Relaxed structures: I4/mcm Fe2B(001) on Fm-3m TaN(100)

2 cells of Fe2B(001) on 5 of TaN(100), with [110] along [01-3]; the film is strained by −3.4% and −3.4% in the plane and +3.8% along its normal. The learned potential PET-MAD placed the film on the substrate, for up to three pairs of terminations. DFT then relaxed up to 6 Å on each side of the interface, with the rest of the substrate held and the rest of the film rigid, and the same atoms of each slab alone.

The interface (24 B, 48 Fe, 30 N and 30 Ta atoms), relaxed in r2SCAN+rVV10:
132
Lattice="3.1032 6.2063 0 -6.2063 3.1032 0 0 0 40.32" pbc="T T F"
N -3.381 3.003 7.438
N -0.277 3.003 7.438
N -3.381 6.106 7.438
N -0.277 6.106 7.438
N 2.826 6.106 7.438
Ta -1.831 1.448 7.799
Ta -4.934 4.551 7.799
Ta -1.831 4.551 7.799
Ta 1.272 4.551 7.799
Ta -1.831 7.654 7.799
Ta -3.341 3.025 9.724
Ta -0.238 3.025 9.724
Ta -3.341 6.128 9.724
Ta -0.238 6.128 9.724
Ta 2.865 6.128 9.724
N -1.789 1.476 9.975
N -4.892 4.58 9.975
N -1.789 4.58 9.975
N 1.314 4.58 9.975
N -1.789 7.683 9.975
N -3.404 3.011 11.979
N -0.301 3.011 11.979
N -3.404 6.114 11.979
N -0.301 6.114 11.979
N 2.802 6.114 11.979
Ta -1.844 1.462 12.19
Ta -4.947 4.565 12.19
Ta -1.844 4.565 12.19
Ta 1.259 4.565 12.19
Ta -1.844 7.668 12.19
Ta -0.217 3.202 14.194
Ta -0.231 5.94 14.188
Ta -3.248 6.15 14.162
N -1.806 1.502 14.295
Ta -3.521 3.05 14.277
Ta 2.99 6.157 14.296
N -1.937 4.477 14.435
N 1.505 4.592 14.422
N -4.92 4.789 14.412
N -1.695 7.546 14.382
N -0.331 6.267 16.367
Ta -1.826 1.408 16.512
N -0.236 2.979 16.488
Ta -4.87 4.478 16.481
N -3.327 6.136 16.486
Ta -1.851 7.827 16.526
N -3.277 3.037 16.557
Ta -1.675 4.641 16.586
Ta 1.164 4.622 16.579
N 2.785 6.127 16.592
N -1.722 1.483 18.588
N -1.857 4.549 18.62
N 1.377 4.459 18.63
Ta -0.148 6.025 18.643
N -1.769 7.727 18.584
N -4.872 4.574 18.721
Ta -3.289 2.99 19.288
Ta -0.276 3.032 19.282
Ta 2.864 6.081 19.264
Ta -3.29 6.175 19.299
B -4.882 4.586 20.334
B -1.792 3.041 20.941
B -0.279 6.203 20.942
B -3.335 7.702 20.94
Fe -0.41 1.74 21.663
Fe -3.099 1.768 21.747
Fe -5.138 2.88 21.663
Fe 1.549 3.226 21.663
Fe -3.166 4.363 21.664
Fe -0.495 4.372 21.691
Fe 1.544 5.905 21.686
Fe -2.057 6.408 21.753
B -1.782 3.066 22.743
B -3.355 7.722 22.744
B -0.242 6.168 22.834
B -4.892 4.612 22.954
Fe 0.012 0.193 23.893
Fe -2.042 1.266 23.898
Fe -0.006 2.811 23.892
Fe -3.573 3.32 23.896
Fe -1.538 4.861 23.892
Fe 1.064 4.87 23.888
Fe -3.599 5.936 23.896
Fe -1.548 7.47 23.903
B -1.791 3.065 25.032
B -4.896 4.615 24.953
B -0.241 6.168 24.966
B -3.346 7.72 25.033
Fe -3.084 1.77 26.072
Fe -0.499 1.774 26.072
Fe -5.157 2.807 26.072
Fe 1.571 3.322 26.072
Fe -3.087 4.355 26.072
Fe -0.502 4.359 26.072
Fe 1.568 5.907 26.072
Fe -2.05 6.429 26.072
B -1.793 3.065 27.168
B -4.896 4.616 27.168
B -0.241 6.168 27.168
B -3.345 7.719 27.168
Fe 0.019 0.219 28.265
Fe -2.054 1.255 28.265
Fe 0.016 2.804 28.265
Fe -3.602 3.325 28.265
Fe -1.532 4.874 28.265
Fe 1.053 4.877 28.265
Fe -3.605 5.91 28.265
Fe -1.536 7.458 28.265
B -1.793 3.065 29.361
B -4.896 4.616 29.361
B -0.241 6.168 29.361
B -3.345 7.719 29.361
Fe -3.084 1.77 30.457
Fe -0.499 1.774 30.457
Fe -5.157 2.807 30.457
Fe 1.571 3.322 30.457
Fe -3.087 4.355 30.457
Fe -0.502 4.359 30.457
Fe 1.568 5.907 30.457
Fe -2.05 6.429 30.457
B -1.793 3.065 31.554
B -4.896 4.616 31.554
B -0.241 6.168 31.554
B -3.345 7.719 31.554
Fe 0.019 0.219 32.65
Fe -2.054 1.255 32.65
Fe 0.016 2.804 32.65
Fe -3.602 3.325 32.65
Fe -1.532 4.874 32.65
Fe 1.053 4.877 32.65
Fe -3.605 5.91 32.65
Fe -1.536 7.458 32.65

The strained slab of I4/mcm Fe2B(001) alone (24 B and 48 Fe atoms), relaxed in r2SCAN+rVV10:
72
Lattice="3.1032 6.2063 0 -6.2063 3.1032 0 0 0 25.6" pbc="T T F"
B -1.788 3.083 7.123
B -4.891 4.634 7.123
B -0.237 6.186 7.123
B -3.339 7.738 7.123
Fe -3.07 1.785 7.87
Fe -0.49 1.8 7.87
Fe -5.16 2.829 7.87
Fe 1.584 3.336 7.87
Fe -3.086 4.365 7.87
Fe -0.505 4.381 7.87
Fe 1.568 5.917 7.87
Fe -2.041 6.455 7.87
B -1.788 3.083 9.016
B -4.891 4.635 9.016
B -0.237 6.186 9.016
B -3.34 7.738 9.016
Fe 0.023 0.238 10.07
Fe -2.048 1.273 10.07
Fe 0.022 2.823 10.07
Fe -3.598 3.343 10.07
Fe -1.529 4.893 10.07
Fe 1.057 4.894 10.07
Fe -3.599 5.928 10.07
Fe -1.53 7.478 10.07
B -1.788 3.083 11.164
B -4.891 4.635 11.164
B -0.237 6.186 11.164
B -3.34 7.738 11.164
Fe -3.079 1.789 12.252
Fe -0.494 1.792 12.252
Fe -5.152 2.825 12.252
Fe 1.576 3.34 12.252
Fe -3.082 4.374 12.252
Fe -0.497 4.377 12.252
Fe 1.572 5.925 12.252
Fe -2.046 6.447 12.252
B -1.788 3.083 13.348
B -4.891 4.635 13.348
B -0.237 6.186 13.348
B -3.34 7.738 13.348
Fe 0.024 0.237 14.444
Fe -2.049 1.274 14.444
Fe 0.021 2.822 14.444
Fe -3.597 3.344 14.444
Fe -1.527 4.892 14.444
Fe 1.057 4.895 14.444
Fe -3.601 5.929 14.444
Fe -1.531 7.477 14.444
B -1.788 3.083 15.541
B -4.891 4.635 15.541
B -0.237 6.186 15.541
B -3.34 7.738 15.541
Fe -3.079 1.789 16.637
Fe -0.494 1.792 16.637
Fe -5.152 2.825 16.637
Fe 1.576 3.34 16.637
Fe -3.082 4.374 16.637
Fe -0.497 4.377 16.637
Fe 1.572 5.925 16.637
Fe -2.046 6.447 16.637
B -1.788 3.083 17.733
B -4.891 4.635 17.733
B -0.237 6.186 17.733
B -3.34 7.738 17.733
Fe 0.024 0.237 18.83
Fe -2.049 1.274 18.83
Fe 0.021 2.822 18.83
Fe -3.597 3.344 18.83
Fe -1.527 4.892 18.83
Fe 1.057 4.895 18.83
Fe -3.601 5.929 18.83
Fe -1.531 7.477 18.83

The interface (24 B, 48 Fe, 30 N and 30 Ta atoms), relaxed in r2SCAN+rVV10:
132
Lattice="3.1032 6.2063 0 -6.2063 3.1032 0 0 0 40.32" pbc="T T F"
N -3.381 3.003 7.315
N -0.277 3.003 7.315
N -3.381 6.106 7.315
N -0.277 6.106 7.315
N 2.826 6.106 7.315
Ta -1.831 1.448 7.676
Ta -4.934 4.551 7.676
Ta -1.831 4.551 7.676
Ta 1.272 4.551 7.676
Ta -1.831 7.654 7.676
Ta -3.341 3.025 9.602
Ta -0.238 3.025 9.602
Ta -3.341 6.128 9.602
Ta -0.238 6.128 9.602
Ta 2.865 6.128 9.602
N -1.789 1.476 9.853
N -4.892 4.58 9.853
N -1.789 4.58 9.853
N 1.314 4.58 9.853
N -1.789 7.683 9.853
N -3.404 3.011 11.856
N -0.301 3.011 11.856
N -3.404 6.114 11.856
N -0.301 6.114 11.856
N 2.802 6.114 11.856
Ta -1.844 1.462 12.068
Ta -4.947 4.565 12.068
Ta -1.844 4.565 12.068
Ta 1.259 4.565 12.068
Ta -1.844 7.668 12.068
Ta -6.168 3.153 14.057
Ta -3.106 3.212 14.057
Ta 0.033 3.205 14.062
Ta -3.091 6.289 14.071
Ta -0.005 6.273 14.065
N -1.549 1.63 14.247
N -4.671 4.732 14.447
N -1.564 4.716 14.444
N 1.548 4.728 14.461
N -1.55 7.823 14.458
N -0.064 0.053 16.313
N -3.135 3.138 16.324
N -0.068 3.128 16.335
N -3.154 6.244 16.316
N -0.061 6.243 16.312
Ta -1.653 1.541 16.396
Ta -4.699 4.677 16.652
Ta -1.591 4.712 16.661
Ta 1.487 4.675 16.66
Ta -1.635 7.813 16.659
N -1.581 1.609 18.408
Ta 0.027 3.102 18.637
Ta -3.134 3.196 18.635
Ta 3.044 6.201 18.63
Ta -0.068 6.259 18.624
Ta -3.145 6.237 18.7
N -1.517 4.661 19.092
N 1.464 4.719 19.148
N -1.559 7.849 19.132
N -4.719 4.628 19.17
Fe -3.371 1.804 20.948
Fe -1.371 3.351 20.944
Fe 1.283 6.021 20.949
Fe 0.176 1.356 20.956
Fe 1.341 3.49 20.974
Fe -3.51 4.519 20.98
Fe -1.446 5.873 20.954
Fe -2.794 7.948 20.968
B -4.702 3.131 21.994
B -0.046 4.687 21.983
B -1.598 1.584 22.079
B -3.149 6.234 22.178
Fe -0.279 0.284 23.114
Fe -2.917 2.88 23.111
Fe -0.301 2.904 23.112
Fe 1.744 4.448 23.145
Fe -4.465 4.925 23.149
Fe -1.834 4.923 23.142
Fe 0.208 6.468 23.11
Fe -1.834 7.548 23.144
B -1.597 1.582 24.132
B -3.148 6.237 24.167
B -4.7 3.133 24.25
B -0.046 4.686 24.253
Fe 0.198 1.321 25.297
Fe -3.392 1.844 25.295
Fe -1.335 3.377 25.297
Fe 1.254 3.388 25.306
Fe -3.401 4.433 25.306
Fe -1.345 5.983 25.305
Fe 1.245 5.994 25.297
Fe -2.895 8.041 25.306
B -1.597 1.582 26.391
B -4.7 3.134 26.391
B -0.045 4.686 26.391
B -3.148 6.237 26.391
Fe -0.303 0.292 27.487
Fe -2.891 2.873 27.487
Fe -0.306 2.877 27.487
Fe 1.764 4.425 27.487
Fe -4.439 4.943 27.487
Fe -1.854 4.946 27.487
Fe 0.216 6.495 27.487
Fe -1.858 7.531 27.487
B -1.597 1.582 28.583
B -4.7 3.134 28.583
B -0.045 4.686 28.583
B -3.148 6.237 28.583
Fe 0.212 1.322 29.68
Fe -3.406 1.843 29.68
Fe -1.336 3.392 29.68
Fe 1.249 3.395 29.68
Fe -3.409 4.428 29.68
Fe -1.339 5.976 29.68
Fe 1.246 5.98 29.68
Fe -2.888 8.046 29.68
B -1.597 1.582 30.776
B -4.7 3.134 30.776
B -0.045 4.686 30.776
B -3.148 6.237 30.776
Fe -0.303 0.292 31.872
Fe -2.891 2.873 31.872
Fe -0.306 2.877 31.872
Fe 1.764 4.425 31.872
Fe -4.439 4.943 31.872
Fe -1.854 4.946 31.872
Fe 0.216 6.495 31.872
Fe -1.858 7.531 31.872
B -1.597 1.582 32.969
B -4.7 3.134 32.969
B -0.045 4.686 32.969
B -3.148 6.237 32.969

The strained slab of I4/mcm Fe2B(001) alone (24 B and 48 Fe atoms), relaxed in r2SCAN+rVV10:
72
Lattice="3.1032 6.2063 0 -6.2063 3.1032 0 0 0 25.6" pbc="T T F"
Fe 0.011 1.167 6.825
Fe -3.545 1.816 6.825
Fe -1.442 3.269 6.825
Fe 1.109 3.367 6.825
Fe -3.643 4.368 6.825
Fe -1.54 5.821 6.825
Fe 1.012 5.919 6.825
Fe -2.994 7.924 6.825
B -1.767 1.491 7.946
B -4.87 3.043 7.949
B -0.215 4.594 7.949
B -3.318 6.146 7.946
Fe -3.06 2.783 9.002
Fe -0.475 2.784 9.002
Fe 1.595 4.335 9.002
Fe -4.611 4.853 9.002
Fe -2.026 4.854 9.002
Fe 0.044 6.405 9.002
Fe 2.629 6.405 9.002
Fe -2.026 7.439 9.002
B -1.767 1.491 10.073
B -4.87 3.043 10.071
B -0.215 4.594 10.071
B -3.319 6.146 10.073
Fe 0.042 1.23 11.166
Fe -1.505 3.3 11.166
Fe 1.079 3.305 11.166
Fe -3.58 4.337 11.166
Fe -1.51 5.884 11.166
Fe 1.074 5.889 11.166
Fe -3.057 7.955 11.166
Fe -0.473 7.959 11.166
B -1.767 1.491 12.252
B -4.87 3.043 12.252
B -0.215 4.594 12.252
B -3.319 6.146 12.252
Fe -3.061 2.782 13.348
Fe -0.476 2.785 13.348
Fe 1.594 4.334 13.348
Fe -4.609 4.852 13.348
Fe -2.025 4.855 13.348
Fe 0.045 6.404 13.348
Fe 2.63 6.407 13.348
Fe -2.028 7.44 13.348
B -1.767 1.491 14.444
B -4.87 3.043 14.444
B -0.215 4.594 14.444
B -3.319 6.146 14.444
Fe 0.042 1.23 15.541
Fe -1.506 3.3 15.541
Fe 1.079 3.304 15.541
Fe -3.579 4.337 15.541
Fe -1.509 5.885 15.541
Fe 1.075 5.888 15.541
Fe -3.058 7.955 15.541
Fe -0.473 7.958 15.541
B -1.767 1.491 16.637
B -4.87 3.043 16.637
B -0.215 4.594 16.637
B -3.319 6.146 16.637
Fe -3.061 2.782 17.733
Fe -0.476 2.785 17.733
Fe 1.594 4.334 17.733
Fe -4.609 4.852 17.733
Fe -2.025 4.855 17.733
Fe 0.045 6.404 17.733
Fe 2.63 6.407 17.733
Fe -2.028 7.44 17.733
B -1.767 1.491 18.83
B -4.87 3.043 18.83
B -0.215 4.594 18.83
B -3.319 6.146 18.83

The interface (24 B, 48 Fe, 30 N and 30 Ta atoms), relaxed in r2SCAN+rVV10:
132
Lattice="3.1032 6.2063 0 -6.2063 3.1032 0 0 0 40.32" pbc="T T F"
N -3.381 3.003 6.963
N -0.277 3.003 6.963
N -3.381 6.106 6.963
N -0.277 6.106 6.963
N 2.826 6.106 6.963
Ta -1.831 1.448 7.324
Ta -4.934 4.551 7.324
Ta -1.831 4.551 7.324
Ta 1.272 4.551 7.324
Ta -1.831 7.654 7.324
Ta -3.341 3.025 9.249
Ta -0.238 3.025 9.249
Ta -3.341 6.128 9.249
Ta -0.238 6.128 9.249
Ta 2.865 6.128 9.249
N -1.789 1.476 9.5
N -4.892 4.58 9.5
N -1.789 4.58 9.5
N 1.314 4.58 9.5
N -1.789 7.683 9.5
N -3.404 3.011 11.504
N -0.301 3.011 11.504
N -3.404 6.114 11.504
N -0.301 6.114 11.504
N 2.802 6.114 11.504
Ta -1.844 1.462 11.715
Ta -4.947 4.565 11.715
Ta -1.844 4.565 11.715
Ta 1.259 4.565 11.715
Ta -1.844 7.668 11.715
Ta -3.375 3.092 13.646
Ta -0.275 2.856 13.732
N 1.273 4.586 13.793
Ta -3.195 6.162 13.785
Ta -0.424 6.169 13.767
Ta 2.836 6.292 13.844
N -2.01 1.465 13.935
N -1.733 4.425 13.949
N -4.746 4.676 13.943
N -1.838 7.895 13.958
Ta -1.661 1.494 16.034
N -3.365 3.047 16.04
N -0.266 3.105 15.971
Ta 1.325 4.586 15.984
Ta -5.069 4.534 16.058
Ta -1.845 4.712 16.067
N 2.879 6.029 16.148
N -3.452 6.103 16.087
N -0.172 6.153 16.064
Ta -1.787 7.532 16.062
N -1.779 1.544 18.086
N -1.716 4.549 18.089
N 1.266 4.52 18.07
N -4.956 4.618 18.096
N -1.783 7.681 18.141
Ta -3.339 3.049 18.664
Ta -3.359 6.125 18.684
Ta -0.217 6.125 18.699
Ta 2.836 6.14 18.672
Ta -0.24 3.033 18.873
B -3.332 4.58 20.342
B 1.323 6.134 20.351
Fe -0.466 1.334 21.074
Fe -4.669 3.196 21.05
Fe -1.927 3.266 21.072
Fe 0.006 4.724 21.075
Fe -4.739 5.897 21.074
Fe -1.998 5.968 21.054
Fe -0.061 7.469 21.06
Fe -3.502 7.901 21.053
B -3.334 4.581 22.092
B 1.321 6.132 22.099
B -1.782 7.685 22.294
B -0.23 3.03 22.37
Fe -1.54 1.694 23.303
Fe -3.58 2.808 23.276
Fe -1.567 4.339 23.302
Fe 1.08 4.365 23.304
Fe -5.099 4.823 23.302
Fe -3.087 6.356 23.276
Fe -0.454 6.379 23.278
Fe -3.11 8.99 23.276
B -0.23 3.03 24.296
B -1.781 7.685 24.282
B -3.333 4.581 24.473
B 1.321 6.133 24.472
Fe -0.479 1.235 25.473
Fe -4.629 3.266 25.468
Fe -2.025 3.279 25.472
Fe 0.019 4.825 25.473
Fe -4.641 5.884 25.473
Fe -2.037 5.896 25.468
Fe 0.007 7.429 25.468
Fe -3.57 7.94 25.468
B -0.23 3.03 26.553
B -3.333 4.581 26.553
B 1.322 6.133 26.553
B -1.781 7.684 26.553
Fe -1.521 1.736 27.649
Fe -3.594 2.772 27.649
Fe -1.524 4.32 27.649
Fe 1.061 4.324 27.649
Fe -5.142 4.842 27.649
Fe -3.072 6.39 27.649
Fe -0.487 6.394 27.649
Fe -3.075 8.975 27.649
B -0.23 3.03 28.745
B -3.333 4.581 28.745
B 1.322 6.133 28.745
B -1.781 7.684 28.745
Fe -0.491 1.221 29.842
Fe -4.624 3.287 29.842
Fe -2.039 3.29 29.842
Fe 0.031 4.839 29.842
Fe -4.627 5.872 29.842
Fe -2.042 5.875 29.842
Fe 0.028 7.424 29.842
Fe -3.591 7.945 29.842
B -0.23 3.03 30.938
B -3.333 4.581 30.938
B 1.322 6.133 30.938
B -1.781 7.684 30.938
Fe -1.521 1.736 32.034
Fe -3.594 2.772 32.034
Fe -1.524 4.32 32.034
Fe 1.061 4.324 32.034
Fe -5.142 4.842 32.034
Fe -3.072 6.39 32.034
Fe -0.487 6.394 32.034
Fe -3.075 8.975 32.034
B -0.23 3.03 33.131
B -1.781 7.684 33.131

The strained slab of I4/mcm Fe2B(001) alone (24 B and 48 Fe atoms), relaxed in r2SCAN+rVV10:
72
Lattice="3.1032 6.2063 0 -6.2063 3.1032 0 0 0 26.88" pbc="T T F"
B -3.333 4.582 7.241
B 1.321 6.134 7.241
Fe -0.499 1.294 7.991
Fe -4.616 3.215 7.991
Fe -1.966 3.3 7.991
Fe 0.039 4.767 7.991
Fe -4.7 5.865 7.991
Fe -2.051 5.949 7.991
Fe -0.045 7.417 7.991
Fe -3.518 7.954 7.991
B -3.333 4.582 9.038
B 1.321 6.134 9.038
B -0.23 3.031 9.2
B -1.782 7.685 9.2
Fe -1.536 1.709 10.184
Fe -3.579 2.801 10.185
Fe -1.552 4.336 10.185
Fe 1.075 4.352 10.185
Fe -5.115 4.828 10.184
Fe -3.087 6.364 10.184
Fe -0.46 6.38 10.184
Fe -3.103 8.991 10.185
B -0.23 3.031 11.19
B -1.782 7.685 11.19
B -3.333 4.582 11.337
B 1.321 6.134 11.337
Fe -0.485 1.234 12.355
Fe -4.63 3.276 12.355
Fe -2.027 3.285 12.355
Fe 0.024 4.827 12.355
Fe -4.64 5.879 12.355
Fe -2.036 5.889 12.355
Fe 0.015 7.431 12.355
Fe -3.579 7.94 12.355
B -0.23 3.031 13.44
B -3.333 4.582 13.44
B 1.321 6.134 13.44
B -1.782 7.685 13.44
Fe -1.521 1.737 14.536
Fe -3.594 2.773 14.536
Fe -1.524 4.321 14.536
Fe 1.061 4.325 14.536
Fe -5.142 4.843 14.536
Fe -3.072 6.391 14.536
Fe -0.488 6.395 14.536
Fe -3.076 8.976 14.536
B -0.23 3.031 15.633
B -3.333 4.582 15.633
B 1.321 6.134 15.633
B -1.782 7.685 15.633
Fe -0.491 1.222 16.729
Fe -4.624 3.288 16.729
Fe -2.039 3.291 16.729
Fe 0.031 4.84 16.729
Fe -4.627 5.873 16.729
Fe -2.042 5.876 16.729
Fe 0.027 7.425 16.729
Fe -3.591 7.946 16.729
B -0.23 3.031 17.825
B -3.333 4.582 17.825
B 1.321 6.134 17.825
B -1.782 7.685 17.825
Fe -1.521 1.737 18.922
Fe -3.594 2.773 18.922
Fe -1.524 4.321 18.922
Fe 1.061 4.325 18.922
Fe -5.142 4.843 18.922
Fe -3.072 6.391 18.922
Fe -0.488 6.395 18.922
Fe -3.076 8.976 18.922
B -0.23 3.031 20.018
B -1.782 7.685 20.018
